Relaxed structures from a DFT study of CF2 adsorbed on bare Ta(110)

They can include metastable forms and reference structures, such as a clean host or a free molecule. Learned potentials proposed many of the starting structures, and made any amorphous part.

A slab (CF2Ta64), relaxed in r2SCAN+rVV10 with the first 32 atoms held:
67
Lattice="11.4097 0 0 -3.8032 10.7572 0 0 0 24" pbc="T T F"
Ta 0.951 1.345 5
Ta 3.803 1.345 5
Ta 6.656 1.345 5
Ta 9.508 1.345 5
Ta 0 4.034 5
Ta 2.852 4.034 5
Ta 5.705 4.034 5
Ta 8.557 4.034 5
Ta -0.951 6.723 5
Ta 1.902 6.723 5
Ta 4.754 6.723 5
Ta 7.606 6.723 5
Ta -1.902 9.412 5
Ta 0.951 9.412 5
Ta 3.803 9.412 5
Ta 6.656 9.412 5
Ta 0 0 7.329
Ta 2.852 0 7.329
Ta 5.705 0 7.329
Ta 8.557 0 7.329
Ta -0.951 2.689 7.329
Ta 1.902 2.689 7.329
Ta 4.754 2.689 7.329
Ta 7.606 2.689 7.329
Ta -1.902 5.379 7.329
Ta 0.951 5.379 7.329
Ta 3.803 5.379 7.329
Ta 6.656 5.379 7.329
Ta -2.852 8.068 7.329
Ta 0 8.068 7.329
Ta 2.852 8.068 7.329
Ta 5.705 8.068 7.329
Ta 3.803 1.346 9.648
Ta 6.659 1.339 9.649
Ta 0.946 1.353 9.644
Ta -0.006 4.043 9.643
Ta 2.835 4.021 9.613
Ta 8.561 4.035 9.649
Ta 4.747 6.723 9.632
Ta -1.906 9.42 9.65
Ta 6.66 9.427 9.623
Ta 9.505 1.35 9.651
Ta 5.712 4.032 9.652
Ta -0.958 6.737 9.661
Ta 1.897 6.727 9.686
Ta 7.604 6.719 9.662
Ta 0.938 9.423 9.656
Ta 3.797 9.403 9.652
Ta 2.818 0.019 11.899
Ta 5.668 0.026 11.888
Ta 8.509 0 11.872
Ta 11.386 0.04 11.883
Ta 4.808 2.647 11.881
Ta -0.936 2.714 11.883
Ta 1.885 2.695 11.89
Ta 7.636 2.679 11.897
Ta 3.776 5.252 11.855
Ta 6.601 5.407 11.928
Ta 9.501 5.37 11.877
Ta -2.838 8.077 11.888
Ta -0.075 8.149 11.911
Ta 5.748 8.135 11.887
Ta 0.907 5.396 11.958
Ta 2.926 8.031 11.967
C 4.715 6.699 13.078
F 1.32 7.093 13.279
F 4.711 6.677 14.463

A slab (CF2Ta64), relaxed in r2SCAN+rVV10 with the first 32 atoms held:
67
Lattice="11.4097 0 0 -3.8032 10.7572 0 0 0 24" pbc="T T F"
Ta 0.951 1.345 5
Ta 3.803 1.345 5
Ta 6.656 1.345 5
Ta 9.508 1.345 5
Ta 0 4.034 5
Ta 2.852 4.034 5
Ta 5.705 4.034 5
Ta 8.557 4.034 5
Ta -0.951 6.723 5
Ta 1.902 6.723 5
Ta 4.754 6.723 5
Ta 7.606 6.723 5
Ta -1.902 9.412 5
Ta 0.951 9.412 5
Ta 3.803 9.412 5
Ta 6.656 9.412 5
Ta 0 0 7.329
Ta 2.852 0 7.329
Ta 5.705 0 7.329
Ta 8.557 0 7.329
Ta -0.951 2.689 7.329
Ta 1.902 2.689 7.329
Ta 4.754 2.689 7.329
Ta 7.606 2.689 7.329
Ta -1.902 5.379 7.329
Ta 0.951 5.379 7.329
Ta 3.803 5.379 7.329
Ta 6.656 5.379 7.329
Ta -2.852 8.068 7.329
Ta 0 8.068 7.329
Ta 2.852 8.068 7.329
Ta 5.705 8.068 7.329
Ta 0.944 1.323 9.613
Ta 9.509 1.345 9.648
Ta 2.855 4.027 9.633
Ta 8.55 4.035 9.649
Ta -0.951 6.727 9.649
Ta 4.767 6.732 9.623
Ta -1.891 9.411 9.643
Ta 3.811 9.411 9.65
Ta 6.665 9.411 9.644
Ta 3.808 1.342 9.687
Ta 6.669 1.337 9.656
Ta -0.004 4.04 9.653
Ta 5.698 4.025 9.651
Ta 1.898 6.719 9.662
Ta 7.612 6.723 9.651
Ta 0.966 9.41 9.661
Ta 1.791 2.62 11.856
Ta 7.644 2.664 11.888
Ta 10.401 2.726 11.882
Ta 0.997 5.335 11.928
Ta 6.671 5.334 11.871
Ta 3.852 5.442 11.888
Ta 9.489 5.403 11.896
Ta -2.835 8.089 11.882
Ta -0.005 8.057 11.876
Ta 2.857 8.084 11.888
Ta 5.75 8.06 11.884
Ta -3.794 10.743 11.891
Ta 2.003 10.714 11.91
Ta 4.782 10.731 11.899
Ta 4.696 2.746 11.967
Ta -0.92 10.722 11.958
C 2.847 3.986 13.078
F 4.346 0.922 13.279
F 2.83 3.969 14.462

A slab (CF2Ta64), relaxed in rev-vdW-DF2 with the first 32 atoms held:
67
Lattice="11.4314 0 0 -3.8105 10.7776 0 0 0 24.0456" pbc="T T F"
Ta 0.953 1.348 5.009
Ta 3.81 1.348 5.009
Ta 6.669 1.348 5.009
Ta 9.526 1.348 5.009
Ta 0 4.042 5.009
Ta 2.857 4.042 5.009
Ta 5.716 4.042 5.009
Ta 8.573 4.042 5.009
Ta -0.953 6.736 5.009
Ta 1.906 6.736 5.009
Ta 4.763 6.736 5.009
Ta 7.621 6.736 5.009
Ta -1.906 9.43 5.009
Ta 0.953 9.43 5.009
Ta 3.81 9.43 5.009
Ta 6.669 9.43 5.009
Ta 0 0 7.343
Ta 2.857 0 7.343
Ta 5.716 0 7.343
Ta 8.573 0 7.343
Ta -0.953 2.694 7.343
Ta 1.906 2.694 7.343
Ta 4.763 2.694 7.343
Ta 7.621 2.694 7.343
Ta -1.906 5.389 7.343
Ta 0.953 5.389 7.343
Ta 3.81 5.389 7.343
Ta 6.669 5.389 7.343
Ta -2.857 8.083 7.343
Ta 0 8.083 7.343
Ta 2.857 8.083 7.343
Ta 5.716 8.083 7.343
Ta 0.948 1.341 9.668
Ta 3.814 1.345 9.673
Ta 6.67 1.348 9.665
Ta 9.524 1.352 9.671
Ta 0.007 4.036 9.698
Ta 2.862 4.049 9.668
Ta 5.714 4.046 9.666
Ta 8.581 4.032 9.667
Ta -0.942 6.733 9.667
Ta 1.9 6.737 9.671
Ta 4.757 6.741 9.658
Ta 7.621 6.736 9.67
Ta -1.91 9.431 9.666
Ta 0.953 9.429 9.665
Ta 3.808 9.432 9.658
Ta 6.661 9.434 9.658
Ta 0.016 0.001 11.884
Ta 8.572 0.017 11.888
Ta 4.808 2.675 11.91
Ta 7.633 2.705 11.899
Ta 3.814 5.373 11.885
Ta 6.627 5.404 11.906
Ta 9.478 5.424 11.876
Ta -0.007 8.07 11.899
Ta 2.842 8.079 11.888
Ta 5.708 8.089 11.901
Ta 8.546 8.117 11.907
Ta -0.919 10.742 11.909
Ta 1.926 10.764 11.91
Ta 1.962 2.654 11.992
Ta 10.455 2.726 12.029
Ta 0.914 5.401 12.031
C 0.789 3.481 13.524
F -0.335 2.915 14.264
F 0.938 4.745 14.253

A slab (CF2Ta64), relaxed in vdW-DF2 with the first 32 atoms held:
67
Lattice="11.7143 0 0 -3.9048 11.0444 0 0 0 24.6408" pbc="T T F"
Ta 0.976 1.381 5.133
Ta 3.905 1.381 5.133
Ta 6.834 1.381 5.133
Ta 9.762 1.381 5.133
Ta 0 4.142 5.133
Ta 2.928 4.142 5.133
Ta 5.857 4.142 5.133
Ta 8.786 4.142 5.133
Ta -0.976 6.902 5.133
Ta 1.953 6.902 5.133
Ta 4.881 6.902 5.133
Ta 7.809 6.902 5.133
Ta -1.953 9.663 5.133
Ta 0.976 9.663 5.133
Ta 3.905 9.663 5.133
Ta 6.834 9.663 5.133
Ta 0 0 7.525
Ta 2.928 0 7.525
Ta 5.857 0 7.525
Ta 8.786 0 7.525
Ta -0.976 2.761 7.525
Ta 1.953 2.761 7.525
Ta 4.881 2.761 7.525
Ta 7.809 2.761 7.525
Ta -1.953 5.523 7.525
Ta 0.976 5.523 7.525
Ta 3.905 5.523 7.525
Ta 6.834 5.523 7.525
Ta -2.928 8.283 7.525
Ta 0 8.283 7.525
Ta 2.928 8.283 7.525
Ta 5.857 8.283 7.525
Ta 0.965 1.363 9.895
Ta 3.888 1.392 9.898
Ta 6.825 1.38 9.892
Ta 9.764 1.382 9.918
Ta 5.858 4.141 9.941
Ta 8.774 4.125 9.895
Ta 2.941 4.158 9.895
Ta -0.964 6.919 9.895
Ta 1.951 6.9 9.918
Ta 4.89 6.903 9.892
Ta 7.827 6.891 9.897
Ta -1.952 9.664 9.941
Ta 0.974 9.672 9.892
Ta 3.905 9.664 9.875
Ta 6.836 9.655 9.892
Ta 0.001 4.141 10.063
Ta 1.845 2.837 12.14
Ta -1.841 5.443 12.14
Ta 2.933 8.291 12.135
Ta 4.876 11.038 12.135
Ta 2.99 0.05 12.216
Ta 5.835 0.015 12.207
Ta 4.854 2.687 12.216
Ta 7.737 2.803 12.158
Ta 3.981 5.479 12.158
Ta 6.863 5.596 12.216
Ta 8.726 8.231 12.216
Ta -0.064 8.338 12.158
Ta 5.879 8.268 12.207
Ta -3.839 10.987 12.158
C 0.002 4.14 12.354
Ta 10.522 2.451 12.821
Ta 1.196 5.829 12.821
F 10.399 2.27 14.732
F 1.327 6.006 14.732

A slab (Ta64), relaxed in rev-vdW-DF2 with the first 32 atoms held:
64
Lattice="11.4314 0 0 -3.8105 10.7776 0 0 0 24.0456" pbc="T T F"
Ta 0.953 1.348 5.009
Ta 3.81 1.348 5.009
Ta 6.669 1.348 5.009
Ta 9.526 1.348 5.009
Ta 0 4.042 5.009
Ta 2.857 4.042 5.009
Ta 5.716 4.042 5.009
Ta 8.573 4.042 5.009
Ta -0.953 6.736 5.009
Ta 1.906 6.736 5.009
Ta 4.763 6.736 5.009
Ta 7.621 6.736 5.009
Ta -1.906 9.43 5.009
Ta 0.953 9.43 5.009
Ta 3.81 9.43 5.009
Ta 6.669 9.43 5.009
Ta 0 0 7.343
Ta 2.857 0 7.343
Ta 5.716 0 7.343
Ta 8.573 0 7.343
Ta -0.953 2.694 7.343
Ta 1.906 2.694 7.343
Ta 4.763 2.694 7.343
Ta 7.621 2.694 7.343
Ta -1.906 5.389 7.343
Ta 0.953 5.389 7.343
Ta 3.81 5.389 7.343
Ta 6.669 5.389 7.343
Ta -2.857 8.083 7.343
Ta 0 8.083 7.343
Ta 2.857 8.083 7.343
Ta 5.716 8.083 7.343
Ta 0.953 1.348 9.668
Ta 3.81 1.348 9.668
Ta 6.669 1.348 9.667
Ta 9.526 1.348 9.668
Ta 0 4.042 9.668
Ta 2.858 4.042 9.668
Ta 5.716 4.042 9.668
Ta 8.573 4.042 9.668
Ta -0.953 6.736 9.668
Ta 1.906 6.736 9.668
Ta 4.763 6.736 9.668
Ta 7.621 6.736 9.668
Ta -1.906 9.43 9.668
Ta 0.953 9.43 9.668
Ta 3.81 9.43 9.668
Ta 6.669 9.43 9.668
Ta 0 0 11.903
Ta 2.857 0 11.903
Ta 5.717 0 11.903
Ta 8.573 0 11.903
Ta -0.953 2.695 11.903
Ta 1.906 2.694 11.903
Ta 4.763 2.694 11.903
Ta 7.622 2.694 11.903
Ta -1.905 5.388 11.903
Ta 0.953 5.389 11.903
Ta 3.811 5.388 11.903
Ta 6.669 5.389 11.903
Ta -2.858 8.083 11.903
Ta 0.001 8.083 11.903
Ta 2.857 8.082 11.903
Ta 5.716 8.083 11.903

A slab (CF2Ta64), relaxed in rev-vdW-DF2 with the first 32 atoms held:
67
Lattice="11.4314 0 0 -3.8105 10.7776 0 0 0 24.0456" pbc="T T F"
Ta 0.953 1.348 5.009
Ta 3.81 1.348 5.009
Ta 6.669 1.348 5.009
Ta 9.526 1.348 5.009
Ta 0 4.042 5.009
Ta 2.857 4.042 5.009
Ta 5.716 4.042 5.009
Ta 8.573 4.042 5.009
Ta -0.953 6.736 5.009
Ta 1.906 6.736 5.009
Ta 4.763 6.736 5.009
Ta 7.621 6.736 5.009
Ta -1.906 9.43 5.009
Ta 0.953 9.43 5.009
Ta 3.81 9.43 5.009
Ta 6.669 9.43 5.009
Ta 0 0 7.343
Ta 2.857 0 7.343
Ta 5.716 0 7.343
Ta 8.573 0 7.343
Ta -0.953 2.694 7.343
Ta 1.906 2.694 7.343
Ta 4.763 2.694 7.343
Ta 7.621 2.694 7.343
Ta -1.906 5.389 7.343
Ta 0.953 5.389 7.343
Ta 3.81 5.389 7.343
Ta 6.669 5.389 7.343
Ta -2.857 8.083 7.343
Ta 0 8.083 7.343
Ta 2.857 8.083 7.343
Ta 5.716 8.083 7.343
Ta 2.839 4.026 9.63
Ta 6.676 9.445 9.637
Ta 3.812 1.345 9.665
Ta 6.672 1.341 9.668
Ta 0.95 1.353 9.662
Ta 9.525 1.353 9.666
Ta -0.005 4.048 9.659
Ta 5.724 4.04 9.673
Ta 8.575 4.044 9.671
Ta -0.958 6.748 9.68
Ta 1.903 6.737 9.71
Ta 4.757 6.736 9.651
Ta 7.62 6.731 9.68
Ta -1.906 9.437 9.667
Ta 0.944 9.437 9.677
Ta 3.808 9.42 9.671
Ta 2.827 0.016 11.915
Ta 5.686 0.016 11.905
Ta 8.536 0.001 11.889
Ta 11.41 0.035 11.902
Ta 4.815 2.646 11.898
Ta -0.933 2.715 11.898
Ta 1.892 2.7 11.909
Ta 7.647 2.687 11.914
Ta 3.784 5.258 11.877
Ta 6.619 5.419 11.949
Ta 9.518 5.383 11.897
Ta -2.839 8.091 11.902
Ta -0.068 8.159 11.929
Ta 5.766 8.152 11.905
Ta 0.917 5.391 11.973
Ta 2.948 8.036 11.989
C 4.738 6.707 13.104
F 1.313 7.106 13.326
F 4.744 6.685 14.499

A slab (CF2Ta64), relaxed in vdW-DF2 with the first 32 atoms held:
67
Lattice="11.7143 0 0 -3.9048 11.0444 0 0 0 24.6408" pbc="T T F"
Ta 0.976 1.381 5.133
Ta 3.905 1.381 5.133
Ta 6.834 1.381 5.133
Ta 9.762 1.381 5.133
Ta 0 4.142 5.133
Ta 2.928 4.142 5.133
Ta 5.857 4.142 5.133
Ta 8.786 4.142 5.133
Ta -0.976 6.902 5.133
Ta 1.953 6.902 5.133
Ta 4.881 6.902 5.133
Ta 7.809 6.902 5.133
Ta -1.953 9.663 5.133
Ta 0.976 9.663 5.133
Ta 3.905 9.663 5.133
Ta 6.834 9.663 5.133
Ta 0 0 7.525
Ta 2.928 0 7.525
Ta 5.857 0 7.525
Ta 8.786 0 7.525
Ta -0.976 2.761 7.525
Ta 1.953 2.761 7.525
Ta 4.881 2.761 7.525
Ta 7.809 2.761 7.525
Ta -1.953 5.523 7.525
Ta 0.976 5.523 7.525
Ta 3.905 5.523 7.525
Ta 6.834 5.523 7.525
Ta -2.928 8.283 7.525
Ta 0 8.283 7.525
Ta 2.928 8.283 7.525
Ta 5.857 8.283 7.525
Ta 0.972 1.388 9.903
Ta 3.906 1.378 9.902
Ta 6.836 1.375 9.909
Ta 9.76 1.387 9.907
Ta -0.005 4.146 9.896
Ta 2.907 4.125 9.865
Ta 5.862 4.14 9.912
Ta 8.785 4.146 9.908
Ta -0.982 6.916 9.922
Ta 1.952 6.902 9.949
Ta 4.874 6.903 9.887
Ta 7.807 6.901 9.92
Ta -1.952 9.671 9.906
Ta 0.968 9.671 9.915
Ta 3.905 9.654 9.91
Ta 6.84 9.681 9.871
Ta 2.892 0.02 12.206
Ta 5.822 0.013 12.197
Ta 8.745 0.003 12.182
Ta 11.679 0.03 12.187
Ta 4.937 2.708 12.186
Ta -0.95 2.785 12.189
Ta 1.944 2.782 12.199
Ta 7.838 2.761 12.204
Ta 3.88 5.391 12.177
Ta 6.794 5.541 12.23
Ta 9.74 5.513 12.186
Ta -2.904 8.295 12.194
Ta -0.079 8.38 12.216
Ta 5.902 8.351 12.202
Ta 0.938 5.508 12.259
Ta 3.028 8.248 12.266
C 4.861 6.869 13.396
F 1.321 7.283 13.624
F 4.87 6.849 14.833

A slab (Ta64), relaxed in vdW-DF2 with the first 32 atoms held:
64
Lattice="11.7143 0 0 -3.9048 11.0444 0 0 0 24.6408" pbc="T T F"
Ta 0.976 1.381 5.133
Ta 3.905 1.381 5.133
Ta 6.834 1.381 5.133
Ta 9.762 1.381 5.133
Ta 0 4.142 5.133
Ta 2.928 4.142 5.133
Ta 5.857 4.142 5.133
Ta 8.786 4.142 5.133
Ta -0.976 6.902 5.133
Ta 1.953 6.902 5.133
Ta 4.881 6.902 5.133
Ta 7.809 6.902 5.133
Ta -1.953 9.663 5.133
Ta 0.976 9.663 5.133
Ta 3.905 9.663 5.133
Ta 6.834 9.663 5.133
Ta 0 0 7.525
Ta 2.928 0 7.525
Ta 5.857 0 7.525
Ta 8.786 0 7.525
Ta -0.976 2.761 7.525
Ta 1.953 2.761 7.525
Ta 4.881 2.761 7.525
Ta 7.809 2.761 7.525
Ta -1.953 5.523 7.525
Ta 0.976 5.523 7.525
Ta 3.905 5.523 7.525
Ta 6.834 5.523 7.525
Ta -2.928 8.283 7.525
Ta 0 8.283 7.525
Ta 2.928 8.283 7.525
Ta 5.857 8.283 7.525
Ta 0.977 1.38 9.907
Ta 3.905 1.38 9.907
Ta 6.833 1.38 9.906
Ta 9.762 1.38 9.906
Ta 0.001 4.141 9.906
Ta 2.929 4.141 9.906
Ta 5.858 4.141 9.906
Ta 8.786 4.141 9.906
Ta -0.976 6.902 9.906
Ta 1.953 6.903 9.906
Ta 4.881 6.903 9.906
Ta 7.81 6.903 9.906
Ta -1.952 9.664 9.906
Ta 0.976 9.664 9.906
Ta 3.905 9.664 9.906
Ta 6.833 9.664 9.906
Ta 0.001 -0.001 12.192
Ta 5.857 0 12.191
Ta 8.785 -0.001 12.192
Ta -0.974 2.759 12.191
Ta 1.955 2.76 12.192
Ta 4.883 2.761 12.192
Ta 7.812 2.761 12.192
Ta -1.95 5.521 12.192
Ta 0.979 5.521 12.191
Ta 3.906 5.521 12.192
Ta 6.835 5.522 12.192
Ta -2.928 8.282 12.192
Ta 0.001 8.281 12.192
Ta 2.929 8.285 12.192
Ta 5.857 8.283 12.192
Ta -0.976 11.043 12.192
